Relaxed crystal structures

GaGeO3 (P-31m), relaxed in r2SCAN:
{"group": "P-31m", "cell": {"a": 4.956, "c": 5.845}, "sites": [["Ga", "2c", "1/3", "2/3", 0], ["Ge", "2e", 0, 0, 0.2933], ["O", "6k", 0.3378, 0, 0.1868]]}

Bi3Ga5O12 (Ia-3d), relaxed in r2SCAN:
{"group": "Ia-3d", "cell": {"a": 12.534}, "sites": [["Bi", "24c", 0.125, 0, 0.25], ["Ga", "16a", 0, 0, 0], ["Ga", "24d", 0.375, 0, 0.25], ["O", "96h", 0.0311, 0.0514, 0.6478]]}

ScGa(BO3)2 (R-3), relaxed in r2SCAN:
{"group": "R-3", "cell": {"a": 4.659, "c": 14.808}, "sites": [["Sc", "3a", 0, 0, 0], ["Ga", "3b", 0, 0, 0.5], ["B", "6c", 0, 0, 0.2442], ["O", "18f", 0.0129, 0.3018, 0.2461]]}

Sr3Ga3TaSi2O14 (P321), relaxed in r2SCAN:
{"group": "P321", "cell": {"a": 8.306, "c": 5.079}, "sites": [["Sr", "3e", 0.4282, 0, 0], ["Ga", "3f", 0.7457, 0, 0.5], ["Ta", "1a", 0, 0, 0], ["Si", "2d", "1/3", "2/3", 0.5357], ["O", "2d", "1/3", "2/3", 0.2214], ["O", "6g", 0.0949, 0.2218, 0.2311], ["O", "6g", 0.167, 0.6927, 0.6692]]}
